Relaxed point defects in Li2TiBr2Cl4 (P42/mnm)

Each is one defect in a periodic cell, named by the atoms that it adds and removes. Nearby atoms may have rearranged, and its site needn't be the most stable one. Unless it was free, the lattice is the bulk crystal's, which may come from another functional.

Cl in place of one Ti atom (Br16Cl33Li16Ti7, charge -2, atomic moments summing to 0.8 μB), relaxed in r2SCAN:
72
Lattice="-12.3233 0 0 0 -12.3233 0 -6.1616 -6.1616 11.0011" pbc="T T T"
Ti -6.201 -12.275 0
Br -7.777 -8.037 0
Ti -6.178 -6.153 0.002
Br -10.709 -4.314 0.006
Br -4.563 -4.216 0.001
Br -1.733 -2.265 0.005
Br -7.673 -1.904 0.01
Cl -4.845 -13.262 1.719
Cl -7.398 -11.257 1.71
Cl -11.033 -7.252 1.717
Cl -4.89 -7.162 1.68
Cl -1.276 -5.257 1.683
Cl -7.428 -5.095 1.705
Cl -10.861 -1.146 1.775
Li -9.375 -9.269 1.895
Li -3.281 -2.841 1.904
Li -2.878 -9.492 1.967
Li -9.457 -2.839 2.027
Cl -1.406 -11.412 2.235
Li -11.816 -12.34 3.393
Li -5.986 -12.12 3.538
Li -12.448 -6.43 3.499
Li -6.018 -6.017 3.487
Cl -14.162 -14.407 3.837
Cl -10.542 -10.263 3.835
Cl -4.385 -10.234 3.787
Cl -14.177 -8.21 3.783
Cl -8.021 -8.225 3.792
Cl -10.559 -4.124 3.849
Cl -4.364 -4.098 3.779
Cl -7.989 -14.364 3.857
Ti -15.38 -15.394 5.496
Br -4.739 -13.475 5.498
Br -13.821 -11.161 5.526
Br -7.641 -11.192 5.49
Ti -15.413 -9.264 5.543
Ti -9.218 -9.24 5.503
Br -10.899 -7.319 5.505
Br -4.744 -7.324 5.455
Br -13.806 -5.023 5.509
Br -7.675 -5.003 5.461
Ti -9.26 -3.107 5.455
Br -10.912 -13.487 5.559
Cl -14.135 -8.202 7.139
Cl -14.182 -14.381 7.208
Cl -8.019 -14.38 7.216
Cl -10.522 -10.266 7.223
Cl -4.375 -10.289 7.15
Cl -7.994 -8.258 7.159
Cl -10.552 -4.084 7.214
Cl -4.383 -4.092 7.167
Li -6.293 -12.602 7.5
Li -12.182 -12.176 7.517
Li -12.145 -5.974 7.465
Li -5.59 -6.182 7.645
Cl -7.548 -5.28 8.743
Li -9.024 -15.687 9.022
Li -15.572 -9.032 8.98
Li -15.521 -15.435 9.105
Li -9.429 -9.014 9.095
Cl -16.987 -7.345 9.247
Cl -13.56 -17.43 9.286
Cl -17.189 -13.41 9.286
Cl -11.052 -13.32 9.326
Cl -7.426 -11.41 9.31
Cl -13.593 -11.253 9.296
Cl -11.003 -7.11 9.291
Cl -7.454 -17.777 10.991
Br -16.635 -16.51 10.997
Br -10.733 -16.476 10.995
Br -7.715 -14.388 10.994
Ti -18.452 -12.358 10.999

Br in place of one Li atom (Br17Cl32Li15Ti8, charge +2), loosely relaxed in r2SCAN:
72
Lattice="-12.3233 0 0 0 -12.3233 0 -6.1616 -6.1616 11.0011" pbc="T T T"
Br -10.505 -10.528 0.089
Br -1.705 -1.662 0.16
Cl -5.011 -7.339 1.622
Cl -7.314 -4.993 1.629
Cl -7.245 -11.118 1.684
Cl -11.138 -7.254 1.687
Cl -1.172 -5.008 1.68
Cl -5.026 -1.177 1.688
Cl -1.053 -11.012 1.752
Cl -11.043 -1.088 1.775
Li -3.17 -9.147 1.871
Li -9.138 -3.182 1.867
Li -9.054 -9.025 1.962
Li -3.447 -3.415 2.052
Li -6.173 -6.186 3.395
Li -6.05 -12.243 3.523
Li -12.251 -6.056 3.522
Br -12.349 -12.403 3.732
Cl -4.214 -10.374 3.737
Cl -10.322 -4.258 3.725
Cl -8.263 -14.101 3.799
Cl -10.15 -10.112 3.805
Cl -14.109 -8.265 3.815
Cl -7.886 -7.871 3.84
Cl -2.296 -2.273 3.785
Cl -4.522 -4.517 3.882
Ti -3.144 -9.159 5.414
Ti -9.125 -3.151 5.401
Br -11.502 -13.925 5.477
Br -5.077 -13.816 5.52
Br -13.821 -11.49 5.519
Br -7.303 -10.841 5.531
Ti -9.072 -9.06 5.499
Br -13.814 -5.067 5.507
Br -4.813 -7.517 5.594
Br -10.843 -7.282 5.556
Br -7.507 -4.816 5.62
Ti -3.292 -3.286 5.564
Cl -10.637 -16.253 7.034
Cl -8.327 -14.06 7.082
Cl -3.969 -10.605 7.063
Cl -14.07 -8.333 7.097
Cl -14.482 -14.474 7.201
Cl -10.268 -10.27 7.167
Cl -7.95 -7.955 7.29
Cl -4.437 -4.455 7.273
Li -6.262 -12.418 7.484
Li -12.475 -6.316 7.487
Li -11.937 -11.916 7.552
Li -6.178 -6.232 7.647
Li -15.558 -15.597 9.04
Li -9.427 -15.152 9.035
Li -15.183 -9.416 9.042
Li -9.144 -9.153 9.09
Cl -11.19 -13.459 9.214
Cl -13.462 -11.163 9.227
Cl -13.457 -17.333 9.297
Cl -17.34 -13.466 9.307
Cl -7.314 -11.143 9.295
Cl -11.157 -7.327 9.304
Cl -7.286 -17.261 9.36
Cl -17.272 -7.313 9.407
Ti -6.141 -18.426 10.938
Br -10.466 -16.736 10.944
Br -14.098 -14.075 10.906
Br -10.541 -10.567 10.918
Ti -12.299 -18.474 10.995
Br -7.923 -14.106 10.981
Ti -18.479 -12.296 10.994
Ti -12.34 -12.334 10.961
Br -16.729 -10.473 10.95
Br -14.126 -7.903 10.988

Br in place of one Li atom (Br17Cl32Li15Ti8, charge -2), loosely relaxed in r2SCAN:
72
Lattice="-12.3233 0 0 0 -12.3233 0 -6.1616 -6.1616 11.0011" pbc="T T T"
Br -4.376 -10.552 0.002
Br -1.771 -7.941 0.002
Ti -6.159 -6.162 0.022
Cl -1.188 -11.129 1.412
Cl -11.136 -1.187 1.434
Cl -7.297 -11.159 1.688
Cl -11.163 -7.305 1.69
Cl -5.003 -7.316 1.692
Cl -7.317 -5.002 1.688
Cl -1.162 -5.023 1.687
Cl -5.018 -1.162 1.691
Li -9.127 -9.112 1.904
Li -3.201 -3.198 1.901
Li -9.339 -2.984 2.037
Li -2.987 -9.33 2.055
Li -6.153 -12.32 3.546
Li -12.321 -6.162 3.546
Li -6.169 -6.16 3.507
Cl -10.217 -10.233 3.707
Cl -2.094 -2.098 3.708
Cl -8.104 -14.241 3.825
Cl -4.209 -10.401 3.841
Cl -14.247 -8.097 3.839
Cl -8.012 -7.996 3.764
Cl -4.319 -4.317 3.762
Cl -10.395 -4.232 3.821
Br -12.357 -12.288 4.082
Ti -9.212 -9.215 5.431
Br -4.941 -7.387 5.409
Br -7.379 -4.93 5.427
Ti -3.108 -3.11 5.424
Br -4.845 -13.593 5.483
Br -7.472 -11.053 5.477
Br -11.061 -7.486 5.482
Br -13.582 -4.834 5.478
Ti -3.168 -9.147 5.596
Ti -9.156 -3.169 5.572
Br -10.785 -13.883 6.049
Br -13.878 -10.731 6.093
Cl -8.054 -8.06 7.15
Cl -4.253 -4.267 7.147
Cl -14.269 -14.264 7.156
Cl -10.371 -10.386 7.151
Cl -7.801 -14.441 7.264
Cl -4.546 -10.184 7.27
Cl -14.47 -7.756 7.272
Li -6.153 -6.166 7.335
Cl -10.194 -4.537 7.262
Li -6.171 -12.33 7.443
Li -12.319 -6.158 7.443
Li -12.354 -12.359 7.574
Li -15.454 -15.467 8.947
Li -9.181 -9.19 8.943
Li -8.983 -15.667 8.989
Li -15.662 -8.978 8.992
Cl -7.275 -17.363 9.142
Cl -17.368 -7.281 9.144
Cl -13.438 -17.302 9.3
Cl -17.311 -13.453 9.303
Cl -7.341 -11.203 9.3
Cl -11.193 -7.337 9.302
Cl -11.161 -13.488 9.369
Cl -13.483 -11.169 9.373
Br -16.669 -16.681 10.923
Br -10.545 -10.547 10.949
Br -7.966 -7.974 10.921
Ti -6.159 -6.163 10.936
Br -14.099 -14.098 10.952
Ti -6.163 -12.326 10.988
Br -16.716 -10.546 10.996
Br -14.101 -7.929 10.998
Ti -12.318 -6.16 10.99

Br in place of one Li atom (Br17Cl32Li15Ti8, charge +1, atomic moments summing to 0.8 μB), loosely relaxed in r2SCAN:
72
Lattice="-12.3233 0 0 0 -12.3233 0 -6.1616 -6.1616 11.0011" pbc="T T T"
Br -10.557 -10.475 0.018
Br -8.024 -1.744 0.024
Ti -6.188 -0.006 0.002
Br -1.796 -1.651 0.053
Cl -1.263 -10.903 1.424
Cl -7.315 -4.97 1.618
Cl -7.293 -11.135 1.693
Cl -11.164 -7.256 1.689
Cl -5.035 -7.338 1.673
Cl -1.158 -4.962 1.684
Cl -5.071 -1.198 1.701
Cl -11.226 -13.286 1.773
Li -3.16 -9.163 1.906
Li -9.094 -9.021 1.922
Li -3.389 -3.32 2.007
Li -9.208 -3.114 1.974
Li -6.201 -6.114 3.427
Li -6.11 -12.28 3.538
Li -12.237 -6.018 3.521
Br -12.4 -12.272 3.734
Cl -4.134 -10.487 3.784
Cl -10.071 -10.185 3.769
Cl -14.084 -8.328 3.843
Cl -7.891 -7.888 3.809
Cl -4.429 -4.499 3.822
Cl -10.397 -4.244 3.792
Cl -2.215 -2.255 3.787
Cl -8.345 -14.082 3.878
Br -5.038 -13.817 5.503
Br -7.276 -10.873 5.529
Ti -3.128 -9.216 5.464
Ti -9.062 -9.092 5.465
Br -4.785 -7.535 5.501
Br -10.892 -7.392 5.503
Br -13.746 -5.055 5.507
Br -7.448 -4.784 5.486
Ti -3.239 -3.27 5.528
Ti -9.21 -3.156 5.511
Br -13.663 -11.407 5.645
Br -11.315 -13.953 5.768
Cl -4.069 -10.531 7.141
Cl -14.106 -8.289 7.144
Cl -14.461 -14.47 7.195
Cl -8.216 -14.173 7.197
Cl -10.224 -10.295 7.172
Cl -7.95 -7.95 7.227
Cl -4.388 -4.468 7.214
Cl -10.379 -4.294 7.213
Li -6.286 -12.444 7.478
Li -12.399 -6.255 7.473
Li -6.166 -6.221 7.521
Li -11.84 -12.023 7.561
Li -15.546 -15.619 8.998
Li -9.352 -15.316 9.044
Li -9.112 -9.144 9.047
Li -15.241 -9.39 9.058
Cl -7.335 -17.227 9.161
Cl -13.409 -11.169 9.229
Cl -13.503 -17.366 9.293
Cl -11.152 -13.517 9.296
Cl -17.344 -13.441 9.316
Cl -7.272 -11.087 9.282
Cl -11.209 -7.361 9.326
Cl -17.343 -7.265 9.374
Ti -6.275 -18.32 10.876
Br -14.107 -14.065 10.903
Br -10.511 -10.586 10.926
Br -10.563 -16.731 10.97
Br -7.981 -13.996 10.975
Ti -12.326 -12.336 10.974
Ti -6.165 -12.271 10.993
Br -16.712 -10.467 10.999

Br in place of one Li atom (Br17Cl32Li15Ti8, charge -1, atomic moments summing to 0.9 μB), loosely relaxed in r2SCAN:
72
Lattice="-12.3233 0 0 0 -12.3233 0 -6.1616 -6.1616 11.0011" pbc="T T T"
Br -4.363 -10.606 0.011
Br -1.829 -7.873 0.038
Ti -12.285 -6.186 0.023
Br -10.424 -4.5 0.03
Br -7.961 -1.791 0.043
Ti -6.134 -0.022 0.002
Cl -1.245 -11.096 1.148
Cl -7.244 -4.998 1.624
Cl -11.278 -1.204 1.623
Cl -7.249 -11.187 1.707
Cl -11.184 -7.415 1.726
Cl -1.051 -4.989 1.712
Cl -5.009 -1.228 1.722
Cl -5.048 -7.384 1.755
Li -3.144 -3.047 1.926
Li -9.211 -9.14 1.963
Li -9.482 -2.853 1.981
Li -3.215 -8.992 2.138
Li -6.305 -12.516 3.549
Br -13.234 -11.133 3.542
Li -6.306 -6.199 3.491
Li -12.185 -6.119 3.567
Cl -14.3 -14.334 3.819
Cl -8.211 -14.133 3.79
Cl -10.042 -10.506 3.814
Cl -8.116 -7.951 3.791
Cl -4.181 -4.363 3.783
Cl -10.338 -4.28 3.789
Cl -4.162 -10.385 3.94
Cl -14.334 -7.878 3.946
Br -7.38 -4.695 5.414
Ti -3.08 -3.165 5.439
Ti -9.299 -15.358 5.527
Br -11.113 -13.72 5.495
Br -4.917 -13.737 5.492
Br -7.224 -10.898 5.527
Ti -9.142 -9.273 5.494
Br -11.081 -7.616 5.509
Br -5.042 -7.441 5.464
Br -13.504 -4.793 5.54
Ti -3.183 -9.075 5.631
Br -13.471 -10.734 5.945
Cl -14.353 -14.237 7.219
Cl -8.141 -14.175 7.194
Cl -10.181 -10.496 7.182
Cl -8.093 -7.992 7.169
Cl -10.299 -4.325 7.187
Cl -4.17 -4.348 7.167
Cl -4.212 -10.371 7.337
Li -6.179 -6.101 7.31
Cl -14.415 -7.824 7.352
Li -6.072 -12.349 7.475
Li -12.382 -6.318 7.484
Li -12.413 -12.817 7.582
Li -9.024 -15.568 9.028
Li -15.421 -15.475 9.019
Li -9.085 -9.296 8.973
Cl -7.228 -17.344 9.083
Li -15.518 -9.085 9.124
Cl -17.36 -7.436 9.112
Cl -13.415 -17.341 9.309
Cl -17.353 -13.574 9.333
Cl -13.356 -11.247 9.263
Cl -7.204 -11.169 9.305
Cl -11.196 -7.406 9.329
Cl -11.12 -13.64 9.366
Ti -6.07 -6.286 10.834
Br -16.589 -16.836 10.937
Br -7.972 -8 10.901
Br -14.103 -14.124 10.985
Ti -12.278 -12.364 10.989
Br -10.426 -10.681 10.974

Br in place of one Ti atom (Br17Cl32Li16Ti7, charge -1), loosely relaxed in r2SCAN:
72
Lattice="-12.3233 0 0 0 -12.3233 0 -6.1616 -6.1616 11.0011" pbc="T T T"
Br -0.576 -11.844 0.141
Br -10.678 -10.443 0.058
Br -2.096 -1.6 0.064
Cl -1.252 -5.065 1.637
Cl -7.291 -10.904 1.661
Cl -5.097 -7.216 1.668
Cl -7.32 -4.844 1.696
Cl -11.283 -7.346 1.779
Cl -10.959 -1.746 1.766
Cl -5.213 -1.082 1.767
Li -3.293 -9.048 1.883
Li -9.47 -8.971 2.013
Li -9.285 -3.166 2.101
Li -3.469 -2.804 2.052
Cl -13.149 -11.531 2.43
Li -11.181 -12.612 3.38
Li -6.066 -11.969 3.507
Li -12.597 -6.304 3.521
Li -6.111 -6.024 3.534
Cl -4.17 -10.445 3.678
Cl -14.273 -8.124 3.709
Cl -14.277 -14.34 3.819
Cl -10.308 -10.381 3.809
Cl -8.116 -8.013 3.833
Cl -4.247 -4.291 3.811
Cl -8.125 -14.244 3.902
Cl -10.353 -4.388 3.945
Br -13.575 -11.025 5.438
Br -4.898 -7.573 5.388
Ti -3.081 -15.368 5.485
Br -4.905 -13.681 5.465
Br -7.439 -11.01 5.508
Ti -15.368 -9.317 5.469
Ti -9.226 -9.177 5.538
Br -11.068 -7.514 5.532
Br -13.618 -4.882 5.51
Br -7.402 -4.849 5.513
Ti -9.2 -3.168 5.512
Br -11.074 -13.733 5.612
Cl -4.18 -10.548 7.041
Cl -14.264 -8.123 7.085
Cl -14.298 -14.204 7.187
Cl -10.397 -10.425 7.205
Cl -8.109 -8.129 7.211
Cl -4.178 -4.247 7.212
Cl -8.107 -14.289 7.269
Cl -10.328 -4.288 7.294
Li -12.244 -12.192 7.446
Li -6.43 -12.502 7.471
Li -12.225 -5.812 7.498
Li -5.315 -6.375 7.587
Cl -7.114 -5.267 8.732
Li -15.539 -9.24 8.879
Li -8.772 -15.859 9.021
Li -15.632 -15.196 9.015
Li -9.587 -8.962 8.977
Cl -17.455 -13.557 9.224
Cl -17.201 -7.81 9.186
Cl -11.335 -7.232 9.239
Cl -13.475 -17.084 9.326
Cl -7.392 -11.215 9.325
Cl -13.489 -11.001 9.276
Cl -11.244 -13.377 9.362
Ti -12.468 -18.369 10.996
Br -10.42 -16.766 10.985
Br -7.935 -14.273 10.987
Br -14.245 -13.908 10.994
Ti -6.218 -12.314 10.987
Ti -12.387 -12.21 10.959
Br -16.685 -10.788 10.962
Br -10.558 -10.416 10.999
Br -14.194 -7.695 10.978

Br in place of one Ti atom (Br17Cl32Li16Ti7, charge -2, atomic moments summing to 0.8 μB), loosely relaxed in r2SCAN:
72
Lattice="-12.3233 0 0 0 -12.3233 0 -6.1616 -6.1616 11.0011" pbc="T T T"
Br -10.243 -10.541 0.029
Br -8.117 -7.706 0.001
Br -4.384 -4.435 0.008
Br -1.988 -1.999 0.026
Br -0.793 -11.521 0.127
Cl -7.163 -10.915 1.688
Cl -11.349 -7.492 1.74
Cl -5.177 -7.312 1.7
Cl -1.163 -5.069 1.665
Cl -7.316 -4.826 1.706
Cl -5.13 -1.119 1.737
Cl -11.028 -1.73 1.759
Li -9.485 -9.113 1.919
Li -3.308 -9.045 1.92
Li -3.33 -2.81 1.936
Li -9.314 -3.116 2.05
Cl -13.277 -11.344 2.4
Li -11.41 -12.558 3.299
Li -6.008 -12.061 3.524
Li -12.549 -6.35 3.515
Li -6.089 -5.996 3.521
Cl -4.172 -10.434 3.739
Cl -14.304 -14.247 3.842
Cl -10.311 -10.426 3.834
Cl -14.338 -8.056 3.751
Cl -8.179 -8.013 3.81
Cl -4.196 -4.269 3.777
Cl -8.162 -14.192 3.865
Cl -10.354 -4.373 3.911
Br -4.957 -7.552 5.426
Ti -15.385 -15.366 5.483
Br -4.943 -13.693 5.479
Br -7.407 -10.977 5.509
Br -13.571 -10.928 5.536
Ti -15.393 -9.276 5.521
Ti -9.217 -9.194 5.531
Br -11.117 -7.544 5.531
Br -13.571 -4.823 5.491
Br -7.398 -4.775 5.469
Ti -9.225 -3.129 5.472
Br -11.118 -13.715 5.563
Cl -4.203 -10.513 7.087
Cl -14.336 -8.02 7.131
Cl -14.339 -14.2 7.205
Cl -8.168 -14.224 7.234
Cl -10.344 -10.429 7.24
Cl -8.136 -8.069 7.175
Cl -10.333 -4.275 7.249
Cl -4.166 -4.278 7.177
Li -6.377 -12.533 7.476
Li -12.208 -12.164 7.463
Li -12.168 -5.903 7.475
Li -5.395 -6.353 7.661
Cl -7.168 -5.15 8.732
Li -15.552 -9.21 8.936
Li -8.825 -15.779 9.004
Li -15.631 -15.333 9.098
Li -9.453 -8.979 9.089
Cl -17.244 -7.816 9.212
Cl -13.349 -17.095 9.297
Cl -5.188 -13.683 9.26
Cl -11.331 -13.469 9.332
Cl -7.3 -11.212 9.301
Cl -13.473 -10.979 9.274
Cl -11.266 -7.274 9.269
Ti -12.391 -18.377 10.996
Br -10.383 -16.765 10.985
Br -8.087 -14.14 10.97
Ti -6.213 -12.364 10.987
Ti -12.407 -12.242 10.96
Br -16.639 -10.867 10.975
Br -14.189 -7.656 10.99

Li in place of one Cl atom (Br16Cl31Li17Ti8, charge +2), loosely relaxed in r2SCAN:
72
Lattice="-12.3233 0 0 0 -12.3233 0 -6.1616 -6.1616 11.0011" pbc="T T T"
Ti -6.167 -12.315 0.019
Br -4.211 -10.726 0.023
Br -10.376 -4.643 0.006
Br -4.136 -4.595 0.013
Br -10.355 -10.694 0.088
Br -1.914 -7.834 0.08
Br -1.889 -1.587 0.057
Cl -7.169 -4.789 1.599
Cl -5.13 -1.306 1.648
Cl -7.177 -11.071 1.739
Li -8.94 -9.189 1.69
Cl -5.255 -7.401 1.73
Cl -1.002 -4.912 1.676
Cl -11.238 -1.303 1.685
Cl -13.3 -11.078 1.788
Cl -11.269 -7.504 1.82
Li -3.05 -3.162 1.948
Li -9.216 -3 1.926
Li -3.469 -9.1 1.97
Li -12.579 -9.155 3.015
Li -12.575 -12.687 3.499
Li -6.048 -12.363 3.534
Li -12.06 -5.854 3.476
Li -6.045 -5.887 3.492
Cl -14.354 -14.241 3.773
Cl -8.051 -14.204 3.84
Cl -4.159 -10.552 3.827
Cl -8.317 -8.309 3.836
Cl -2.136 -7.969 3.758
Cl -4.126 -4.371 3.82
Cl -10.256 -4.251 3.766
Br -10.981 -13.591 5.449
Br -13.378 -10.835 5.357
Br -11.108 -7.802 5.438
Ti -9.196 -15.389 5.506
Br -4.927 -13.799 5.533
Ti -3.149 -9.282 5.532
Br -5.018 -7.67 5.521
Br -13.489 -4.806 5.462
Br -7.374 -4.839 5.507
Ti -15.374 -3.129 5.513
Br -7.479 -10.962 5.583
Ti -9.039 -9.093 5.877
Cl -10.346 -4.286 7.132
Cl -14.266 -14.205 7.156
Cl -8.128 -14.243 7.248
Cl -4.046 -10.613 7.173
Cl -14.351 -8.038 7.16
Cl -4.063 -4.367 7.234
Cl -10.234 -10.421 7.291
Li -12.417 -12.459 7.4
Cl -8.093 -7.848 7.4
Li -6.246 -12.595 7.536
Li -12.45 -6.122 7.474
Li -5.962 -5.882 7.514
Li -15.21 -9.422 9.031
Li -15.3 -15.46 9.064
Li -9.338 -15.387 9.07
Cl -13.243 -10.992 9.216
Li -9.536 -9.028 9.249
Cl -11.31 -7.372 9.243
Cl -13.345 -17.158 9.339
Cl -11.261 -13.584 9.314
Cl -7.172 -11.141 9.294
Cl -17.407 -7.398 9.302
Cl -7.148 -17.184 9.381
Cl -17.456 -13.714 9.378
Br -14.286 -13.812 10.894
Ti -12.3 -12.266 10.959
Ti -6.182 -12.347 10.961
Br -14.256 -7.749 10.953
Ti -18.412 -6.193 10.977

Li in place of one Br atom (Br15Cl32Li17Ti8, charge +2), relaxed in r2SCAN:
72
Lattice="-12.3233 0 0 0 -12.3233 0 -6.1616 -6.1616 11.0011" pbc="T T T"
Br -4.149 -10.806 0
Br -8.229 -7.778 -0.001
Ti -6.223 -6.171 0.001
Ti -0.018 -6.048 0
Br -4.24 -4.62 0.003
Br -8.049 -1.678 0.008
Ti -0.105 -0.409 -0.001
Ti -6.103 -0.058 0.001
Cl -12.89 -11.028 1.553
Cl -11.423 -7.579 1.613
Cl -11.202 -1.372 1.639
Cl -7.178 -11.117 1.677
Cl -5.269 -7.473 1.71
Cl -7.209 -4.912 1.707
Cl -1.048 -4.927 1.705
Cl -5.114 -1.312 1.722
Li -3.375 -9.022 1.996
Li -8.976 -3.153 2.044
Li -8.602 -9.173 2.13
Li -3.487 -3.186 2.109
Li -11.811 -12.059 3.549
Li -12.52 -6.449 3.532
Li -6.147 -12.344 3.617
Cl -10.083 -10.378 3.642
Cl -2.106 -14.239 3.687
Li -6.155 -6.166 3.697
Cl -4.168 -10.469 3.806
Cl -14.429 -7.961 3.767
Cl -10.182 -4.379 3.799
Cl -8.116 -14.152 3.854
Cl -8.077 -7.847 3.961
Cl -4.179 -4.465 3.952
Br -13.46 -10.879 5.335
Br -11.146 -13.79 5.379
Br -4.964 -13.794 5.532
Ti -15.388 -9.284 5.511
Br -11.12 -7.626 5.468
Br -13.445 -4.696 5.457
Ti -15.337 -3.061 5.456
Ti -9.234 -3.122 5.489
Br -7.277 -10.856 5.551
Ti -9.17 -9.217 5.55
Br -4.976 -7.63 5.632
Br -7.3 -4.711 5.652
Cl -14.248 -14.011 7.045
Cl -10.34 -10.618 7.052
Cl -14.262 -7.997 7.148
Cl -8.275 -14.123 7.234
Cl -16.333 -10.537 7.202
Cl -10.333 -4.315 7.193
Li -12.322 -12.325 7.304
Cl -8.261 -8.068 7.317
Li -12.312 -6.196 7.386
Li -5.678 -5.886 7.449
Cl -16.251 -4.223 7.366
Li -6.368 -12.608 7.465
Li -14.766 -15.339 8.873
Li -9.627 -9.355 8.897
Li -9.538 -15.196 9.003
Li -15.121 -9.312 8.961
Cl -13.336 -17.29 9.32
Cl -11.428 -13.633 9.294
Cl -13.367 -11.073 9.294
Cl -7.205 -11.082 9.294
Cl -11.275 -7.487 9.295
Cl -6.802 -17.21 9.435
Cl -5.263 -13.742 9.381
Cl -17.325 -7.482 9.363
Li -6.254 -15.357 10.977
Br -8.273 -13.941 10.999
Br -16.551 -10.8 10.997
Br -8.176 -7.874 10.999

Li in place of one Ti atom (Br16Cl32Li17Ti7, charge -3), relaxed in r2SCAN:
72
Lattice="-12.3233 0 0 0 -12.3233 0 -6.1616 -6.1616 11.0011" pbc="T T T"
Li -0.006 -12.313 -0.001
Br -10.423 -10.42 0.001
Br -7.919 -7.921 0
Br -1.786 -7.905 0.001
Ti -6.161 -6.161 0
Ti 0 -6.159 0
Br -10.537 -4.411 -0.001
Br -4.402 -4.402 -0.001
Br -7.91 -1.787 0.002
Ti -6.162 0.001 0
Cl -7.306 -11.168 1.711
Cl -11.17 -7.3 1.714
Cl -5.006 -7.314 1.699
Cl -7.317 -5.004 1.695
Cl -1.153 -5.014 1.711
Cl -5.019 -1.151 1.715
Cl -1.212 -11.111 1.868
Li -9.335 -9.326 1.865
Li -2.995 -2.984 1.863
Cl -11.115 -1.207 1.869
Li -2.781 -9.539 1.99
Li -9.546 -2.777 1.993
Li -12.312 -12.307 3.345
Li -6.156 -12.315 3.509
Li -12.326 -6.161 3.508
Li -6.162 -6.158 3.493
Cl -8.081 -14.249 3.82
Cl -4.239 -10.395 3.818
Cl -14.247 -8.083 3.82
Cl -8.112 -8.11 3.771
Cl -10.395 -4.242 3.819
Cl -4.212 -4.208 3.77
Cl -14.25 -14.248 3.86
Cl -10.397 -10.394 3.858
Br -11.019 -13.628 5.544
Br -4.869 -13.615 5.503
Br -13.628 -11.019 5.543
Br -7.452 -11.031 5.498
Ti -15.403 -9.242 5.501
Ti -9.241 -9.241 5.502
Br -11.031 -7.453 5.503
Br -4.853 -7.466 5.457
Br -13.615 -4.87 5.498
Br -7.463 -4.858 5.457
Ti -9.242 -3.08 5.501
Ti -3.079 -3.079 5.498
Cl -8.085 -8.089 7.142
Cl -4.233 -4.235 7.141
Cl -14.272 -14.276 7.231
Cl -8.088 -14.243 7.182
Cl -10.37 -10.375 7.23
Cl -4.235 -10.401 7.182
Cl -14.244 -8.089 7.184
Cl -10.403 -4.235 7.181
Li -12.325 -12.324 7.508
Li -6.159 -12.322 7.493
Li -12.327 -6.167 7.492
Li -6.153 -6.143 7.657
Li -8.944 -15.701 9.01
Li -15.707 -8.939 9.01
Cl -7.374 -17.271 9.135
Li -15.489 -15.5 9.136
Li -9.146 -9.158 9.136
Cl -17.276 -7.367 9.13
Cl -13.467 -17.333 9.286
Cl -17.33 -13.465 9.291
Cl -11.168 -13.479 9.305
Cl -13.478 -11.169 9.303
Cl -7.314 -11.179 9.286
Cl -11.18 -7.316 9.291
Br -10.578 -16.696 10.999
Br -8.063 -8.06 11

Ti in place of one Cl atom (Br16Cl31Li16Ti9, charge +3), relaxed in r2SCAN:
72
Lattice="-12.3233 0 0 0 -12.3233 0 -6.1616 -6.1616 11.0011" pbc="T T T"
Ti -12.229 -12.215 0.009
Ti -6.186 -6.128 0.016
Br -4.399 -4.388 0.013
Br -1.649 -1.67 0.031
Br -10.521 -10.371 0.216
Li -8.467 -9.571 1.543
Cl -1.276 -4.842 1.507
Cl -4.813 -1.278 1.497
Cl -5.064 -7.352 1.636
Cl -11.255 -7.114 1.746
Cl -7.34 -4.954 1.662
Cl -1.11 -11.125 1.763
Cl -11.057 -1.032 1.754
Cl -7.095 -11.379 1.862
Li -2.879 -9.364 1.883
Li -3.149 -3.149 1.926
Li -9.403 -2.929 1.873
Li -5.455 -12.343 3.333
Li -12.387 -5.603 3.322
Li -12.714 -12.744 3.358
Cl -7.98 -8.032 3.428
Li -6.063 -6.033 3.365
Cl -14.376 -14.339 3.791
Cl -8.071 -14.332 3.824
Cl -4.081 -10.412 3.787
Cl -14.307 -8.003 3.799
Cl -4.335 -4.299 3.808
Cl -10.529 -4.07 3.792
Br -11.093 -8.264 5.085
Br -8.29 -11.094 5.164
Br -11.018 -13.298 5.435
Br -13.326 -10.974 5.407
Ti -8.738 -8.724 5.422
Br -4.957 -13.667 5.463
Ti -3.137 -9.067 5.479
Br -4.978 -7.501 5.525
Br -7.601 -5.031 5.51
Br -13.715 -4.929 5.469
Ti -9.144 -3.165 5.47
Ti -3.193 -3.17 5.501
Ti -10.741 -10.707 5.614
Cl -4.045 -10.487 7.063
Cl -14.201 -8.068 7.149
Cl -10.57 -4.055 7.084
Cl -14.359 -14.342 7.178
Cl -8.122 -14.266 7.158
Cl -4.326 -4.273 7.203
Cl -8.035 -8.021 7.426
Li -6.099 -12.65 7.532
Li -12.706 -12.643 7.567
Li -6.048 -6.018 7.65
Li -12.641 -5.944 7.593
Cl -10.604 -10.489 7.766
Li -9.483 -15.227 9.041
Li -15.252 -9.402 9.021
Li -15.544 -15.416 9.114
Cl -7.242 -11.227 9.073
Cl -11.201 -7.21 9.095
Cl -11.242 -13.486 9.281
Cl -13.509 -11.148 9.276
Cl -7.204 -17.183 9.378
Cl -17.292 -13.52 9.364
Li -8.785 -9.481 9.352
Cl -17.166 -7.149 9.374
Cl -13.558 -17.231 9.472
Br -14.203 -13.965 10.907
Br -16.78 -10.45 10.912
Ti -12.23 -6.229 10.903
Br -10.504 -16.73 10.968
Br -7.973 -14.008 10.967
Ti -6.158 -12.299 10.987
Br -14.002 -7.963 10.966
